Relaxed structures: P63/m PrBr3(10-10) on R-3m TlSbTe2(0001)

1 cell of PrBr3(10-10) on 2 of TlSbTe2(0001), with [0001] along [11-20]; the film is strained by +0.2% and −2.9% in the plane and +1.2% along its normal. The learned potential PET-MAD placed the film on the substrate, for up to three pairs of terminations. DFT then relaxed up to 6 Å on each side of the interface, with the rest of the substrate held and the rest of the film rigid, and the same atoms of each slab alone.

The interface (18 Br, 6 Pr, 6 Sb, 12 Te and 6 Tl atoms), relaxed in r2SCAN+rVV10:
48
Lattice="-2.2243 3.8526 0 -6.6729 -3.8526 0 0 0 57.6" pbc="T T F"
Tl -4.423 0.004 6.681
Te -6.685 -1.289 8.582
Te -4.432 2.573 8.633
Sb -4.474 -2.582 10.191
Sb -2.278 1.248 10.52
Te -4.449 0 12.106
Te 0 0 12.106
Tl -6.673 -1.284 14.267
Tl -2.224 -1.284 14.267
Te -4.449 -2.568 16.429
Te -2.224 1.284 16.429
Sb -4.449 0 18.145
Sb 0 0 18.145
Te -6.673 -1.284 19.861
Te -2.224 -1.284 19.861
Tl -4.449 -2.568 22.023
Tl -2.224 1.284 22.023
Te -4.439 0.004 24.217
Te -2.23 3.848 24.205
Sb -6.633 -1.263 25.807
Sb -4.445 2.57 26.058
Te -6.71 1.261 27.662
Te -2.206 1.293 27.662
Tl -4.405 0.023 29.571
Br -2.95 3.426 31.006
Br -6.931 1.128 32.459
Pr -7.662 -1.863 32.783
Br -3.578 0.494 33.158
Br -2.757 3.536 34.764
Pr -5.394 2.014 35.109
Br -6.073 -0.944 35.304
Br -3.203 0.706 36.813
Br -4.308 -2.48 37.987
Br -3.631 3.032 39.471
Pr -4.316 0.074 39.686
Br -6.954 -1.448 40.096
Br -6.12 1.6 41.654
Pr -8.759 0.077 42.065
Br -2.771 0.975 42.28
Br -6.54 -1.22 43.765
Br -0.972 -0.554 44.939
Br -4.762 -2.749 46.457
Pr -7.668 -1.855 46.666
Br -3.629 0.478 47.047
Br -0.579 -0.332 48.649
Pr -3.179 -1.832 49.046
Br -6.137 -0.972 49.327
Br -3.451 0.578 50.842

The strained slab of P63/m PrBr3(10-10) alone (18 Br and 6 Pr atoms), relaxed in r2SCAN+rVV10:
24
Lattice="-2.2243 3.8526 0 -6.6729 -3.8526 0 0 0 33.6" pbc="T T F"
Br -2.901 3.448 6.901
Br -6.91 1.135 8.397
Pr -7.639 -1.855 8.703
Br -3.558 0.502 9.043
Br -2.738 3.543 10.678
Pr -5.369 2.025 11.015
Br -6.047 -0.933 11.228
Br -3.176 0.719 12.737
Br -4.28 -2.467 13.911
Br -3.603 3.046 15.395
Pr -4.288 0.088 15.61
Br -6.926 -1.435 16.02
Br -6.093 1.614 17.578
Pr -8.732 0.09 17.989
Br -2.744 0.989 18.204
Br -6.512 -1.207 19.689
Br -0.944 -0.54 20.863
Br -6.959 1.117 22.381
Pr -7.641 -1.841 22.59
Br -3.601 0.491 22.971
Br -0.552 -0.319 24.573
Pr -3.151 -1.819 24.97
Br -6.11 -0.958 25.251
Br -3.423 0.591 26.765
